Relaxed structures: Pnma PbBr2(001) on P3221 SiO2(10-10)

2 cells of PbBr2(001) on 3 of SiO2(10-10), with [010] along [1-210]; the film is strained by +3.0% and +0.8% in the plane and −1.6% along its normal. The learned potential PET-MAD placed the film on the substrate, for up to three pairs of terminations. DFT then relaxed up to 6 Å on each side of the interface, with the rest of the substrate held and the rest of the film rigid, and the same atoms of each slab alone.

The interface (32 Br, 90 O, 16 Pb and 45 Si atoms), relaxed in r2SCAN+rVV10:
183
Lattice="4.874 0 0 0 16.1483 0 0 0 53.76" pbc="T T F"
O 4.473 4.505 6.677
O 4.473 9.888 6.677
O 4.473 15.271 6.677
Si 4.843 3.753 7.928
Si 4.843 9.136 7.928
Si 4.843 14.519 7.928
O 4.135 2.419 8.47
O 4.135 7.802 8.47
O 4.135 13.184 8.47
O 1.075 4.196 9.024
O 1.075 9.578 9.024
O 1.075 14.961 9.024
O 2.128 1.178 9.614
O 2.128 6.56 9.614
O 2.128 11.943 9.614
Si 3.595 1.794 9.86
Si 3.595 7.177 9.86
Si 3.595 12.559 9.86
Si 1.16 5.38 10.136
Si 1.16 10.763 10.136
Si 1.16 16.146 10.136
O 4.555 0.599 10.367
O 4.555 5.982 10.367
O 4.555 11.364 10.367
O 3.562 2.972 10.963
O 3.562 8.355 10.963
O 3.562 13.738 10.963
O 1.696 4.76 11.519
O 1.696 10.143 11.519
O 1.696 15.526 11.519
Si 2.619 3.579 12.123
Si 2.619 8.961 12.123
Si 2.619 14.344 12.123
O 1.676 2.396 12.687
O 1.676 7.778 12.687
O 1.676 13.161 12.687
O 3.544 4.193 13.288
O 3.544 9.575 13.288
O 3.544 14.958 13.288
O 4.529 1.19 13.856
O 4.529 6.573 13.856
O 4.529 11.956 13.856
Si 1.132 1.794 14.082
Si 1.132 7.177 14.082
Si 1.132 12.56 14.082
Si 3.569 0 14.382
Si 3.569 5.383 14.382
Si 3.569 10.765 14.382
O 2.092 0.604 14.608
O 2.092 5.987 14.608
O 2.092 11.37 14.608
O 1.107 2.984 15.176
O 1.107 8.367 15.176
O 1.107 13.75 15.176
O 4.112 4.779 15.774
O 4.112 10.161 15.774
O 4.112 15.544 15.774
Si 0.173 3.588 16.342
Si 0.173 8.971 16.342
Si 0.173 14.354 16.342
O 4.112 2.398 16.911
O 4.112 7.781 16.911
O 4.112 13.164 16.911
O 1.107 4.193 17.509
O 1.107 9.575 17.509
O 1.107 14.958 17.509
O 2.092 1.19 18.077
O 2.092 6.573 18.077
O 2.092 11.956 18.077
Si 3.569 1.794 18.303
Si 3.569 7.177 18.303
Si 3.569 12.56 18.303
Si 1.132 0 18.603
Si 1.132 5.383 18.603
Si 1.132 10.765 18.603
O 4.529 0.604 18.829
O 4.529 5.987 18.829
O 4.529 11.37 18.829
O 3.544 2.984 19.397
O 3.544 8.367 19.397
O 3.544 13.75 19.397
O 1.675 4.779 19.995
O 1.675 10.161 19.995
O 1.675 15.544 19.995
Si 2.61 3.588 20.563
Si 2.61 8.971 20.563
Si 2.61 14.354 20.563
O 1.675 2.398 21.132
O 1.675 7.781 21.132
O 1.675 13.164 21.132
O 3.544 4.193 21.73
O 3.544 9.575 21.73
O 3.544 14.958 21.73
O 4.529 1.19 22.298
O 4.529 6.573 22.298
O 4.529 11.956 22.298
Si 1.132 1.794 22.524
Si 1.132 7.177 22.524
Si 1.132 12.56 22.524
Si 3.561 5.386 22.813
Si 3.562 10.784 22.786
Si 3.593 16.112 22.866
O 2.083 5.984 23.049
O 2.079 11.35 23.024
O 2.123 0.621 23.061
O 1.117 8.38 23.568
O 1.077 2.975 23.681
O 1.146 13.7 23.668
O 4.202 10.271 24.147
O 4.067 4.779 24.212
O 4.11 15.383 24.234
Si 0.292 9.135 24.708
Si 0.152 3.643 24.844
Si 0.384 14.418 24.9
O 4.159 8.094 25.416
O 4.168 2.464 25.521
O 1.435 9.766 25.62
O 1.415 15.398 25.677
O 0.926 4.473 26.038
O 4.814 13.285 25.986
O 1.994 6.822 26.273
O 3.554 11.129 26.564
Si 3.344 7.614 26.709
O 2.234 1.432 26.94
Si 0.931 5.807 26.933
Si 2.232 10.295 26.904
Si 1.307 0.127 27.023
Si 3.784 1.93 27.017
Si 4.628 12.178 27.187
O 4.662 0.574 27.284
O 4.395 6.513 27.34
O 2.824 8.896 27.601
O 1.145 11.303 27.605
O 4.002 3.05 28.111
O 4.115 12.729 28.585
Br 2.011 14.974 28.676
Br 1.805 5.436 28.988
Pb 4.478 3.575 30.168
Br 0.329 8.936 30.275
Pb 0.438 12.077 30.309
Br 4.492 0.681 30.7
Br 3.006 11.286 32.044
Br 2.205 3.348 32.051
Pb 2.98 8.242 32.127
Pb 1.928 0.295 32.434
Br 0.04 6.147 32.695
Br 0.408 13.982 32.904
Br 0.183 2.133 34.48
Br 0.35 10.238 34.514
Pb 2.705 4.195 35.164
Pb 2.705 12.269 35.164
Br 2.706 7.498 35.269
Br 2.706 15.572 35.269
Br 0.27 5.207 36.719
Br 0.27 13.281 36.719
Pb 0.268 0.43 36.824
Pb 0.268 8.504 36.824
Br 2.705 2.428 37.523
Br 2.705 10.502 37.523
Br 2.707 6.469 39.171
Br 2.707 14.543 39.171
Pb 0.272 4.472 39.875
Pb 0.272 12.546 39.875
Br 0.271 1.168 39.981
Br 0.271 9.242 39.981
Br 2.707 3.457 41.428
Br 2.707 11.531 41.428
Pb 2.71 0.16 41.535
Pb 2.71 8.234 41.535
Br 0.271 6.235 42.239
Br 0.271 14.309 42.239
Br 0.27 2.061 43.862
Br 0.27 10.135 43.862
Br 2.705 7.299 44.698
Br 2.705 15.373 44.698
Pb 2.692 4.113 44.828
Pb 2.692 12.187 44.828
Pb 0.264 0.341 46.096
Pb 0.264 8.415 46.096
Br 0.266 5.04 46.339
Br 0.266 13.114 46.339
Br 2.704 2.113 47.028
Br 2.704 10.187 47.028

The strained slab of Pnma PbBr2(001) alone (32 Br and 16 Pb atoms), relaxed in r2SCAN+rVV10:
48
Lattice="4.874 0 0 0 16.1483 0 0 0 30.72" pbc="T T F"
Br 2.737 6.121 6.687
Br 2.733 14.197 6.69
Br 0.298 0.982 7.367
Br 0.297 9.055 7.364
Pb 0.299 4.351 7.623
Pb 0.299 12.427 7.625
Pb 2.723 0.057 8.88
Pb 2.73 8.131 8.879
Br 2.736 3.229 9.017
Br 2.735 11.302 9.018
Br 0.298 6.076 9.857
Br 0.303 14.154 9.859
Br 0.299 2.263 11.51
Br 0.299 10.337 11.512
Pb 2.734 4.24 12.169
Pb 2.734 12.314 12.169
Br 2.736 7.543 12.274
Br 2.736 15.617 12.274
Br 0.299 5.252 13.724
Br 0.299 13.326 13.724
Pb 0.297 0.475 13.83
Pb 0.297 8.549 13.83
Br 2.735 2.473 14.528
Br 2.735 10.547 14.528
Br 2.736 6.513 16.176
Br 2.736 14.588 16.176
Pb 0.301 4.517 16.88
Pb 0.301 12.591 16.88
Br 0.3 1.212 16.987
Br 0.3 9.287 16.987
Br 2.737 3.502 18.433
Br 2.737 11.576 18.433
Pb 2.739 0.205 18.541
Pb 2.739 8.279 18.541
Br 0.301 6.279 19.244
Br 0.301 14.354 19.244
Br 0.299 2.106 20.867
Br 0.299 10.18 20.867
Br 2.734 7.343 21.704
Br 2.734 15.418 21.704
Pb 2.722 4.158 21.833
Pb 2.722 12.232 21.833
Pb 0.293 0.386 23.101
Pb 0.293 8.46 23.101
Br 0.295 5.085 23.344
Br 0.295 13.159 23.344
Br 2.733 2.158 24.033
Br 2.733 10.232 24.033

The interface (32 Br, 90 O, 16 Pb and 45 Si atoms), relaxed in r2SCAN+rVV10:
183
Lattice="4.874 0 0 0 16.1483 0 0 0 53.76" pbc="T T F"
O 0.984 3.946 6.924
O 0.984 9.328 6.924
O 0.984 14.711 6.924
O 2.753 0.761 7.162
O 2.753 6.143 7.162
O 2.753 11.526 7.162
Si 1.468 5.165 7.713
Si 1.468 10.547 7.713
Si 1.468 15.93 7.713
Si 3.839 1.584 7.931
Si 3.839 6.967 7.931
Si 3.839 12.35 7.931
O 0.406 1.032 8.02
O 0.406 6.415 8.02
O 0.406 11.797 8.02
O 3.558 2.802 8.875
O 3.558 8.185 8.875
O 3.558 13.568 8.875
O 1.97 4.863 9.278
O 1.97 10.246 9.278
O 1.97 15.629 9.278
Si 2.636 3.586 9.973
Si 2.636 8.969 9.973
Si 2.636 14.352 9.973
O 1.626 2.469 10.548
O 1.626 7.852 10.548
O 1.626 13.235 10.548
O 3.572 4.16 11.159
O 3.572 9.543 11.159
O 3.572 14.926 11.159
O 4.532 1.18 11.682
O 4.532 6.563 11.682
O 4.532 11.946 11.682
Si 1.129 1.802 11.927
Si 1.129 7.185 11.927
Si 1.129 12.568 11.927
Si 3.569 0 12.228
Si 3.569 5.383 12.228
Si 3.569 10.765 12.228
O 2.092 0.604 12.454
O 2.092 5.987 12.454
O 2.092 11.37 12.454
O 1.107 2.984 13.022
O 1.107 8.367 13.022
O 1.107 13.75 13.022
O 4.112 4.779 13.62
O 4.112 10.161 13.62
O 4.112 15.544 13.62
Si 0.173 3.588 14.189
Si 0.173 8.971 14.189
Si 0.173 14.354 14.189
O 4.112 2.398 14.757
O 4.112 7.781 14.757
O 4.112 13.164 14.757
O 1.107 4.193 15.355
O 1.107 9.575 15.355
O 1.107 14.958 15.355
O 2.092 1.19 15.923
O 2.092 6.573 15.923
O 2.092 11.956 15.923
Si 3.569 1.794 16.149
Si 3.569 7.177 16.149
Si 3.569 12.56 16.149
Si 1.132 0 16.449
Si 1.132 5.383 16.449
Si 1.132 10.765 16.449
O 4.529 0.604 16.675
O 4.529 5.987 16.675
O 4.529 11.37 16.675
O 3.544 2.984 17.243
O 3.544 8.367 17.243
O 3.544 13.75 17.243
O 1.675 4.779 17.841
O 1.675 10.161 17.841
O 1.675 15.544 17.841
Si 2.61 3.588 18.41
Si 2.61 8.971 18.41
Si 2.61 14.354 18.41
O 1.675 2.398 18.978
O 1.675 7.781 18.978
O 1.675 13.164 18.978
O 3.544 4.193 19.576
O 3.544 9.575 19.576
O 3.544 14.958 19.576
O 4.529 1.19 20.144
O 4.529 6.573 20.144
O 4.529 11.956 20.144
Si 1.132 1.794 20.37
Si 1.132 7.177 20.37
Si 1.132 12.56 20.37
Si 3.569 0 20.67
Si 3.569 5.383 20.67
Si 3.569 10.765 20.67
O 2.092 0.604 20.896
O 2.092 5.987 20.896
O 2.092 11.37 20.896
O 1.107 2.984 21.464
O 1.107 8.367 21.464
O 1.107 13.75 21.464
O 4.122 4.789 22.06
O 4.123 10.171 22.061
O 4.14 15.573 22.065
Si 0.272 3.687 22.649
Si 0.229 9.024 22.643
Si 0.226 14.406 22.641
O 4.167 13.265 23.296
O 4.296 2.569 23.438
O 4.195 7.911 23.386
O 1.299 4.423 23.649
O 1.284 9.683 23.666
O 1.231 15.028 23.738
O 2.305 1.212 24.389
O 2.156 12.059 24.462
O 2.19 6.709 24.625
Si 3.671 12.575 24.66
Si 3.752 1.827 24.753
Si 3.699 7.26 24.777
Si 1.24 10.783 24.84
Si 1.343 0.013 24.879
Si 1.246 5.43 24.911
O 4.598 11.302 25.014
O 4.625 5.99 25.142
O 4.755 0.629 25.176
O 3.743 13.638 25.875
O 3.629 2.85 26
O 3.754 8.37 25.96
O 1.667 4.603 26.221
O 1.748 10.086 26.192
O 1.953 15.504 26.218
Si 2.605 3.578 27.034
Si 2.79 9.16 27.002
Si 2.87 14.425 26.987
O 1.891 2.563 28.009
O 2.138 8.264 28.121
Br 4.036 10.702 28.115
O 2.178 13.561 28.107
Br 4.455 15.569 28.176
Br 3.911 4.918 28.283
Pb 0.244 2.139 29.438
Pb 0.971 8.886 29.904
Pb 2.857 13.66 30.234
Br 1.215 5.901 30.612
Br 2.026 0.362 30.899
Br 0.721 11.953 31.063
Br 3.186 8.955 31.847
Pb 3.701 5.684 32.306
Br 4.73 3.005 32.512
Br 0.433 7.479 34.251
Br 0.295 15.639 34.276
Pb 2.772 1.404 34.93
Pb 2.772 9.479 34.93
Br 2.774 4.707 35.035
Br 2.774 12.781 35.035
Br 0.337 2.416 36.485
Br 0.337 10.49 36.485
Pb 0.335 5.714 36.591
Pb 0.335 13.788 36.591
Br 2.773 7.711 37.289
Br 2.773 15.785 37.289
Br 2.774 3.678 38.937
Br 2.774 11.752 38.937
Pb 0.339 1.682 39.641
Pb 0.339 9.756 39.641
Br 0.338 6.451 39.748
Br 0.338 14.525 39.748
Br 2.775 0.667 41.194
Br 2.775 8.741 41.194
Pb 2.777 5.444 41.302
Pb 2.777 13.518 41.302
Br 0.339 3.444 42.005
Br 0.339 11.518 42.005
Br 0.338 7.344 43.628
Br 0.338 15.418 43.628
Br 2.772 4.508 44.465
Br 2.772 12.582 44.465
Pb 2.76 1.322 44.594
Pb 2.76 9.396 44.594
Pb 0.332 5.625 45.862
Pb 0.332 13.699 45.862
Br 0.334 2.25 46.105
Br 0.334 10.324 46.105
Br 2.771 7.397 46.794
Br 2.771 15.471 46.794
